Relaxed structures: SrAlSnH

In SrAlSnH, every Sr atom was replaced by Ca or Ba. Each began in the structure of SrAlSnH, and the atoms and the lattice relaxed within its symmetry.

SrAlSnH (P3m1), relaxed in PBEsol+D3(BJ) (GPAW):
{"group": "P3m1", "cell": {"a": 4.44, "c": 4.807}, "sites": [["Al", "1b", "1/3", "2/3", 0.4294], ["H", "1b", "1/3", "2/3", 0.067], ["Sn", "1c", "2/3", "1/3", 0.5537], ["Sr", "1a", 0, 0, 0.0016]]}

SrAlSnH (P3m1), relaxed in r2SCAN+D3(BJ) (GPAW):
{"group": "P3m1", "cell": {"a": 4.476, "c": 5.067}, "sites": [["Al", "1b", "1/3", "2/3", 0.423], ["H", "1b", "1/3", "2/3", 0.084], ["Sn", "1c", "2/3", "1/3", 0.5491], ["Sr", "1a", 0, 0, 0.9956]]}

SrAlSnH (P3m1), relaxed in HSE06 (VASP):
{"group": "P3m1", "cell": {"a": 4.492, "c": 5.118}, "sites": [["Al", "1b", "1/3", "2/3", 0.4216], ["H", "1b", "1/3", "2/3", 0.0846], ["Sn", "1c", "2/3", "1/3", 0.5485], ["Sr", "1a", 0, 0, 0.997]]}

SrAlSnH (P3m1), relaxed in LDA (SIESTA):
{"group": "P3m1", "cell": {"a": 4.436, "c": 4.898}, "sites": [["Al", "1b", "1/3", "2/3", 0.4257], ["H", "1b", "1/3", "2/3", 0.07], ["Sn", "1c", "2/3", "1/3", 0.5551], ["Sr", "1a", 0, 0, 0.001]]}

CaAlSnH (P3m1), relaxed in PBEsol (Quantum ESPRESSO):
{"group": "P3m1", "cell": {"a": 4.389, "c": 4.749}, "sites": [["Al", "1b", "1/3", "2/3", 0.4214], ["Ca", "1a", 0, 0, 0.0048], ["H", "1b", "1/3", "2/3", 0.0563], ["Sn", "1c", "2/3", "1/3", 0.5693]]}

CaAlSnH (P3m1), relaxed in PBEsol+D3(BJ) (GPAW):
{"group": "P3m1", "cell": {"a": 4.36, "c": 4.591}, "sites": [["Al", "1b", "1/3", "2/3", 0.4261], ["Ca", "1a", 0, 0, 0.0071], ["H", "1b", "1/3", "2/3", 0.0483], ["Sn", "1c", "2/3", "1/3", 0.5702]]}

CaAlSnH (P3m1), relaxed in r2SCAN+D3(BJ) (GPAW):
{"group": "P3m1", "cell": {"a": 4.389, "c": 4.847}, "sites": [["Al", "1b", "1/3", "2/3", 0.4199], ["Ca", "1a", 0, 0, 0.9997], ["H", "1b", "1/3", "2/3", 0.0676], ["Sn", "1c", "2/3", "1/3", 0.5645]]}

CaAlSnH (P3m1), relaxed in HSE06 (VASP):
{"group": "P3m1", "cell": {"a": 4.41, "c": 4.902}, "sites": [["Al", "1b", "1/3", "2/3", 0.4191], ["Ca", "1a", 0, 0, 0.001], ["H", "1b", "1/3", "2/3", 0.0687], ["Sn", "1c", "2/3", "1/3", 0.5629]]}

CaAlSnH (P3m1), relaxed in LDA (SIESTA):
{"group": "P3m1", "cell": {"a": 4.351, "c": 4.678}, "sites": [["Al", "1b", "1/3", "2/3", 0.4216], ["Ca", "1a", 0, 0, 0.0073], ["H", "1b", "1/3", "2/3", 0.051], ["Sn", "1c", "2/3", "1/3", 0.5718]]}

BaAlSnH (P3m1), relaxed in r2SCAN (VASP):
{"group": "P3m1", "cell": {"a": 4.594, "c": 5.361}, "sites": [["Al", "1b", "1/3", "2/3", 0.4243], ["Ba", "1a", 0, 0, 0.9899], ["H", "1b", "1/3", "2/3", 0.104], ["Sn", "1c", "2/3", "1/3", 0.5335]]}

BaAlSnH (P3m1), relaxed in PBEsol+D3(BJ) (GPAW):
{"group": "P3m1", "cell": {"a": 4.539, "c": 5.024}, "sites": [["Al", "1b", "1/3", "2/3", 0.4331], ["Ba", "1a", 0, 0, 0.9949], ["H", "1b", "1/3", "2/3", 0.087], ["Sn", "1c", "2/3", "1/3", 0.5367]]}

BaAlSnH (P3m1), relaxed in r2SCAN+D3(BJ) (GPAW):
{"group": "P3m1", "cell": {"a": 4.582, "c": 5.319}, "sites": [["Al", "1b", "1/3", "2/3", 0.4255], ["Ba", "1a", 0, 0, 0.9902], ["H", "1b", "1/3", "2/3", 0.1026], ["Sn", "1c", "2/3", "1/3", 0.5334]]}

BaAlSnH (P3m1), relaxed in LDA (SIESTA):
{"group": "P3m1", "cell": {"a": 4.536, "c": 5.117}, "sites": [["Al", "1b", "1/3", "2/3", 0.4287], ["Ba", "1a", 0, 0, 0.9953], ["H", "1b", "1/3", "2/3", 0.089], ["Sn", "1c", "2/3", "1/3", 0.5388]]}

BaAlSnH (P3m1), held on the lattice of SrAlSnH, relaxed in r2SCAN (VASP):
{"group": "P3m1", "cell": {"a": 4.493, "c": 5.127}, "sites": [["Al", "1b", "1/3", "2/3", 0.4284], ["Ba", "1a", 0, 0, 0.9922], ["H", "1b", "1/3", "2/3", 0.0959], ["Sn", "1c", "2/3", "1/3", 0.5351]]}

BaAlSnH (P3m1), held on the lattice of SrAlSnH, relaxed in PBEsol (Quantum ESPRESSO):
{"group": "P3m1", "cell": {"a": 4.47, "c": 4.959}, "sites": [["Al", "1b", "1/3", "2/3", 0.4334], ["Ba", "1a", 0, 0, 0.996], ["H", "1b", "1/3", "2/3", 0.0841], ["Sn", "1c", "2/3", "1/3", 0.5382]]}

BaAlSnH (P3m1), held on the lattice of SrAlSnH, relaxed in PBEsol+D3(BJ) (GPAW):
{"group": "P3m1", "cell": {"a": 4.439, "c": 4.809}, "sites": [["Al", "1b", "1/3", "2/3", 0.4388], ["Ba", "1a", 0, 0, 0.9978], ["H", "1b", "1/3", "2/3", 0.0778], ["Sn", "1c", "2/3", "1/3", 0.5374]]}

BaAlSnH (P3m1), held on the lattice of SrAlSnH, relaxed in r2SCAN+D3(BJ) (GPAW):
{"group": "P3m1", "cell": {"a": 4.476, "c": 5.068}, "sites": [["Al", "1b", "1/3", "2/3", 0.4302], ["Ba", "1a", 0, 0, 0.9928], ["H", "1b", "1/3", "2/3", 0.0938], ["Sn", "1c", "2/3", "1/3", 0.5348]]}

BaAlSnH (P3m1), held on the lattice of SrAlSnH, relaxed in HSE06 (VASP):
{"group": "P3m1", "cell": {"a": 4.492, "c": 5.118}, "sites": [["Al", "1b", "1/3", "2/3", 0.4276], ["Ba", "1a", 0, 0, 0.9944], ["H", "1b", "1/3", "2/3", 0.0929], ["Sn", "1c", "2/3", "1/3", 0.5367]]}

BaAlSnH (P3m1), held on the lattice of SrAlSnH, relaxed in LDA (SIESTA):
{"group": "P3m1", "cell": {"a": 4.435, "c": 4.9}, "sites": [["Al", "1b", "1/3", "2/3", 0.4339], ["Ba", "1a", 0, 0, 0.9976], ["H", "1b", "1/3", "2/3", 0.0808], ["Sn", "1c", "2/3", "1/3", 0.5394]]}
